Relaxed surfaces of Mg2HfO4 (P4122)

Miller indices refer to the conventional cell with roughly a = 6.1 Å, c = 8.6 Å. A slab's termination, or an adsorbate's site, needn't be the most stable one. Unless it was free, the lattice is the bulk crystal's, which may come from another functional.

A (110) slab (12 Hf, 24 Mg and 48 O atoms), relaxed in r2SCAN+rVV10 with the first 28 atoms held:
84
Lattice="8.6247 0 0 0 8.6763 0 0 0 27.042" pbc="T T F"
Mg 1.078 2.19 11.838
Mg 5.39 6.487 11.838
Mg 6.469 1.001 12.839
O 6.39 3.173 12.811
O 0.079 5.503 12.811
Mg 0 7.675 12.839
O 4.385 1.142 12.883
O 2.083 7.534 12.883
O 8.552 1.045 12.98
Hf 4.312 3.159 13.018
O 2.235 3.366 13.003
O 4.234 5.311 13.003
Hf 2.156 5.518 13.018
O 6.541 7.631 12.98
Mg 3.234 0 14.028
Mg 7.547 4.338 13.987
O 6.547 0.973 15.011
Hf 0 1.18 14.997
O 4.24 3.293 15.034
O 2.229 5.383 15.034
Hf 6.469 7.497 14.997
O 8.546 7.704 15.011
O 0.073 3.196 15.131
O 6.396 5.48 15.131
O 2.077 1.165 15.204
Mg 2.156 3.337 15.175
Mg 4.312 5.339 15.175
O 4.391 7.511 15.204
Mg 6.078 1.347 8.224
Mg 0.391 7.33 8.224
O 0.103 0.786 8.52
O 4.174 0.954 8.531
O 1.981 3.152 8.511
Mg 0.043 3.398 8.55
Mg 6.426 5.278 8.55
O 4.487 5.524 8.511
O 2.295 7.722 8.531
O 6.365 7.89 8.52
O 6.661 3.214 8.601
O 8.432 5.463 8.601
Hf 2.114 1.201 8.71
Hf 4.354 7.476 8.71
Mg 3.234 4.338 9.538
Mg 7.547 0 9.979
O 8.546 3.349 10.639
O 6.547 5.327 10.639
O 2.227 1.035 10.651
O 6.294 1.212 10.683
Hf 6.421 3.24 10.738
Hf 0.048 5.436 10.738
O 0.174 7.464 10.683
O 4.241 7.641 10.651
O 4.384 3.189 10.767
O 2.084 5.487 10.767
Mg 4.266 1.034 10.889
Mg 2.203 7.643 10.889
Mg 5.373 2.108 16.249
Mg 1.096 6.568 16.249
O 0.054 1.15 17.082
O 6.415 7.526 17.082
O 2.085 3.203 17.187
Mg 0.013 3.317 17.225
O 6.545 3.293 17.24
Mg 6.456 5.359 17.225
O 8.549 5.383 17.24
O 4.384 5.473 17.187
O 4.206 0.954 17.262
O 2.262 7.722 17.262
Hf 2.145 1.182 17.474
Hf 4.323 7.494 17.474
Mg 7.547 0 18.441
Mg 3.234 4.338 18.482
Hf 6.388 3.149 19.224
Hf 0.08 5.527 19.224
O 8.458 3.444 19.293
O 6.636 5.232 19.293
O 2.314 0.931 19.378
O 6.358 1.178 19.4
O 4.42 3.11 19.425
O 2.048 5.566 19.425
O 0.11 7.499 19.4
O 4.155 7.746 19.378
Mg 4.341 1.081 19.483
Mg 2.127 7.595 19.483

A (001) slab (16 Hf, 32 Mg and 64 O atoms), relaxed in r2SCAN+rVV10 with the first 58 atoms held:
112
Lattice="6.1351 0 0 0 12.2702 0 0 0 32.2494" pbc="T T F"
Mg 1.548 1.548 11.812
Mg 1.548 7.683 11.812
O 4.579 3.204 12.812
O 4.588 6.066 12.818
O 4.579 9.339 12.812
O 4.588 12.202 12.818
Mg 0 4.72 12.89
Hf 3.068 4.736 12.89
Mg 0 10.855 12.89
Hf 3.068 10.871 12.89
O 1.556 3.204 12.969
O 1.547 6.066 12.963
O 1.556 9.339 12.969
O 1.547 12.202 12.963
Mg 4.587 1.548 13.969
Mg 4.587 7.683 13.969
Mg 1.416 0 15.047
Hf 1.399 3.068 15.047
O 0.069 4.588 14.974
O 2.931 4.579 14.968
Mg 1.416 6.135 15.047
Hf 1.399 9.203 15.047
O 0.069 10.723 14.974
O 2.931 10.714 14.968
O 0.069 1.547 15.119
O 2.931 1.556 15.125
O 0.069 7.682 15.119
O 2.931 7.691 15.125
Mg 4.587 4.587 16.125
Mg 4.587 10.722 16.125
O 1.547 0.069 17.13
O 1.556 2.931 17.124
O 1.547 6.204 17.13
O 1.556 9.067 17.124
Mg 0 1.416 17.203
Hf 3.068 1.399 17.203
Hf 3.068 7.534 17.203
Mg 0 7.551 17.203
O 4.588 0.069 17.276
O 4.579 2.931 17.282
O 4.588 6.204 17.276
O 4.579 9.067 17.282
Mg 1.548 4.587 18.281
Mg 1.548 10.722 18.281
O 6.066 1.547 19.286
O 3.204 1.556 19.28
O 3.204 7.691 19.28
O 6.066 7.682 19.286
Mg 4.72 0 19.359
Hf 4.736 3.068 19.359
O 3.204 4.579 19.438
O 6.066 4.588 19.432
Mg 4.72 6.135 19.359
Hf 4.736 9.203 19.359
O 3.204 10.714 19.438
O 6.066 10.723 19.432
Mg 1.548 1.548 20.437
Mg 1.548 7.683 20.437
O 1.869 9.233 8.449
Mg 3.487 10.735 8.364
O 1.517 2.783 8.54
O 1.541 6.309 8.545
O 1.787 12.186 8.494
O 4.594 0.061 8.608
O 4.658 6.457 8.63
Mg 0.076 7.662 8.619
Mg 0.063 1.357 8.65
Hf 3.024 1.531 8.716
O 4.636 2.747 8.702
Hf 3.041 7.539 8.693
O 4.637 9.147 8.687
Mg 1.546 4.556 9.48
Mg 1.318 10.695 9.674
O 3.202 1.541 10.695
O 6.076 1.506 10.707
Hf 4.797 3.113 10.689
Mg 4.773 6.116 10.659
O 3.204 7.678 10.689
O 6.108 7.739 10.678
O 3.171 10.708 10.744
Mg 4.702 0.037 10.756
O 3.232 4.57 10.782
O 6.122 4.602 10.787
Hf 4.733 9.183 10.768
O 5.992 10.749 10.873
O 4.538 3.17 21.427
O 4.589 0.003 21.469
Mg 0.022 4.718 21.496
Hf 3.074 4.719 21.498
O 4.606 5.976 21.52
O 1.557 6.079 21.534
O 1.579 9.314 21.547
O 4.627 9.471 21.451
Mg 0.013 10.884 21.498
Hf 3.108 10.95 21.504
O 1.489 3.203 21.615
O 1.525 12.205 21.589
Mg 4.467 1.603 22.761
Mg 4.681 6.188 23.548
Hf 1.548 9.076 23.498
Mg 4.653 9.143 23.465
O 3.032 10.504 23.537
Mg 1.301 0.116 23.606
Hf 1.381 3.063 23.606
O 2.914 4.71 23.57
O 0.12 4.777 23.631
Mg 1.527 6.201 23.575
O 0.187 10.573 23.615
O 0.023 1.644 23.744
O 2.733 1.593 23.738
O 0.033 7.702 23.8
O 3.068 7.674 23.828

A (210) slab (16 Hf, 32 Mg and 64 O atoms), relaxed in r2SCAN+rVV10:
112
Lattice="8.6247 0 0 0 13.7185 0 0 0 27.2123" pbc="T T F"
O 6.299 12.431 7.472
Mg 6.395 0.572 7.965
O 4.436 0.887 8.109
O 8.292 1.019 8.27
O 6.314 3.072 8.69
O 6.225 9.558 8.799
O 2.266 2.948 8.946
Hf 4.347 2.66 8.951
Mg 4.356 9.537 8.957
Mg 8.345 2.846 9.056
Hf 6.536 11.525 9.09
Mg 3.561 13.193 9.063
O 0.064 4.849 9.395
O 8.554 11.727 9.439
O 4.266 11.429 9.481
O 4.215 4.697 9.589
Mg 6.385 4.827 9.631
Hf 2.117 4.85 9.728
Hf 8.598 0.051 9.936
O 2.022 6.817 10.07
O 6.502 13.522 10.057
Mg 0.023 6.797 10.202
O 6.618 6.735 10.268
O 2.094 13.713 10.253
Mg 6.448 8.776 10.626
Mg 0.706 10.498 10.656
O 0.133 1.903 10.815
O 4.236 2.086 10.836
O 8.521 8.76 10.848
O 4.281 8.952 10.788
Mg 2.134 2.061 10.929
O 6.394 10.855 11.388
Mg 5.473 0.656 11.532
O 2.205 4.1 11.54
Mg 3.159 7.514 11.518
O 6.258 4.246 11.619
Hf 4.377 10.882 11.603
Mg 4.257 4.002 11.675
O 2.241 11.034 11.693
O 0.075 13.091 12.113
Hf 6.399 6.153 12.21
O 4.233 12.9 12.179
O 8.504 6.289 12.259
Hf 2.127 13.079 12.321
O 4.307 6.084 12.371
O 2.056 1.315 12.843
Mg 8.588 1.477 12.762
O 6.482 8.188 12.779
Hf 8.558 8.336 12.849
Mg 7.458 11.711 12.887
O 6.553 1.381 13.004
Mg 1.004 4.798 12.955
O 2.02 8.27 13.007
Mg 6.473 3.378 13.472
O 0.039 10.243 13.531
O 4.219 10.372 13.549
O 8.531 3.347 13.663
O 4.352 3.475 13.681
Mg 2.16 10.34 13.74
O 6.333 5.449 14.206
O 2.241 12.337 14.208
Mg 3.146 2.008 14.325
Mg 5.316 8.92 14.257
Hf 4.245 5.382 14.364
O 2.169 5.531 14.434
Mg 4.276 12.241 14.45
O 6.369 12.404 14.369
O 8.62 7.635 14.841
Hf 6.439 0.639 14.891
O 8.545 0.818 15.033
O 4.191 7.429 14.953
Hf 2.087 7.565 15.002
O 4.388 0.628 15.099
O 6.554 2.684 15.52
Mg 8.57 9.716 15.538
Hf 0.064 2.837 15.61
O 1.946 9.472 15.594
Mg 7.471 6.204 15.695
O 6.518 9.619 15.672
Mg 1.16 13.062 15.68
O 2.082 2.863 15.824
Mg 6.446 11.657 16.284
O 8.593 4.767 16.425
O 4.209 4.959 16.364
O 8.548 11.632 16.376
O 4.446 11.815 16.397
Mg 5.018 3.221 16.556
Mg 2.136 4.943 16.586
O 2.305 6.984 16.945
O 6.406 0.005 16.959
Mg 4.335 6.921 17.011
O 6.334 6.901 17.142
O 2.19 0.197 17.155
Hf 4.285 13.668 17.276
Hf 6.429 8.869 17.484
Mg 2.073 8.892 17.582
O 8.528 9.021 17.623
O 8.579 2.289 17.731
O 4.241 1.991 17.773
O 4.376 8.869 17.818
Mg 7.873 0.526 18.149
Hf 2.224 2.194 18.123
Mg 4.033 10.872 18.157
Mg 0.044 4.181 18.256
O 6.579 10.771 18.267
Hf 0.034 11.059 18.261
O 1.913 4.161 18.413
O 2.002 10.646 18.522
O 3.98 12.699 18.942
O 0.123 12.832 19.104
Mg 2.083 13.146 19.247
O 1.987 1.288 19.74

A (112) slab (16 Hf, 32 Mg and 64 O atoms), relaxed in r2SCAN+rVV10:
112
Lattice="8.6763 0 0 0 12.2337 0 0 0 27.4181" pbc="T T F"
O 4.763 6.86 7.695
O 5.675 9.777 7.788
O 1.382 8.678 7.886
O 1.328 5.644 8.013
Mg 8.261 9.54 8.013
Hf 2.755 6.988 8.1
Hf 5.523 8.148 9.021
O 7.599 11.193 9.04
O 7.272 2.24 9.092
O 3.354 2.341 9.148
Mg 2.191 4.083 9.129
Mg 8.632 6.581 9.142
Hf 5.459 11.175 9.147
O 3.42 11.424 9.112
O 7.262 5.232 9.166
O 7.55 8.255 9.227
Mg 2.279 9.801 9.275
Mg 5.329 2.317 9.38
Mg 5.328 5.358 9.417
O 3.399 5.541 9.46
O 3.463 8.292 9.518
Mg 8.222 0.685 9.632
O 5.338 0.626 10.423
Hf 3.119 0.793 10.405
Hf 7.562 3.753 10.442
O 5.537 9.839 10.548
O 5.478 3.779 10.63
O 1.143 0.69 10.681
O 0.984 3.791 10.684
O 5.477 6.913 10.667
Mg 7.625 9.789 10.707
O 1.172 6.816 10.817
O 0.993 9.868 10.768
Mg 3.516 6.824 10.993
O 7.643 2.27 12.013
O 3.192 2.028 12.117
O 7.72 5.132 12.117
Mg 1.012 11.424 12.112
O 3.192 11.508 12.067
Mg 6.461 0.708 12.198
Mg 0.99 2.158 12.201
Mg 4.291 3.741 12.196
Hf 1.161 5.213 12.244
Hf 1.164 8.376 12.152
Mg 4.347 9.848 12.227
O 7.611 11.304 12.162
Mg 6.585 6.787 12.254
O 7.707 8.457 12.288
O 3.184 5.369 12.352
O 3.17 8.284 12.36
O 1.158 0.633 13.578
O 1.039 3.691 13.562
Mg 7.597 3.661 13.566
O 1.116 6.814 13.597
O 0.968 9.89 13.618
Hf 3.182 0.57 13.678
Hf 7.52 9.961 13.74
O 5.306 0.641 13.8
O 5.454 3.717 13.821
O 5.496 9.898 13.84
O 5.377 6.84 13.856
Mg 3.259 6.87 13.852
O 3.368 2.074 15.13
O 7.508 2.247 15.058
O 7.522 5.162 15.066
Mg 0.008 0.683 15.191
Mg 2.247 3.744 15.164
Hf 5.499 5.319 15.174
Mg 8.63 6.79 15.222
Mg 5.328 8.373 15.217
Mg 2.123 9.823 15.22
Hf 5.502 2.155 15.266
O 3.382 5.399 15.301
O 7.53 8.503 15.301
Mg 5.35 11.341 15.306
O 3.273 11.461 15.256
O 3.305 8.261 15.405
O 7.53 11.257 15.351
Mg 7.854 3.708 16.426
O 5.511 3.715 16.601
Mg 3.286 0.742 16.711
O 5.331 0.663 16.65
O 5.322 6.741 16.734
O 5.481 9.841 16.737
O 1.139 3.618 16.751
O 1.14 6.752 16.788
O 1.198 0.692 16.87
Hf 3.224 6.778 16.976
Hf 7.458 9.738 17.013
O 1 9.905 16.996
Mg 3.884 9.846 17.786
O 7.801 2.239 17.9
O 7.737 4.99 17.958
Mg 0.99 5.173 18.001
Mg 0.991 8.214 18.038
Mg 6.618 0.73 18.143
O 3.211 2.276 18.191
Mg 4.294 3.95 18.276
O 2.924 5.299 18.252
Mg 6.529 6.448 18.289
O 7.692 8.19 18.27
O 2.933 8.291 18.327
O 7.758 11.341 18.307
Hf 1.12 11.59 18.271
Hf 1.185 2.384 18.397
O 3.261 11.572 18.378
Hf 7.093 3.544 19.318
Mg 3.922 0.991 19.405
O 5.666 4.887 19.405
O 5.721 1.853 19.532
O 1.336 0.754 19.63
O 0.425 3.671 19.723
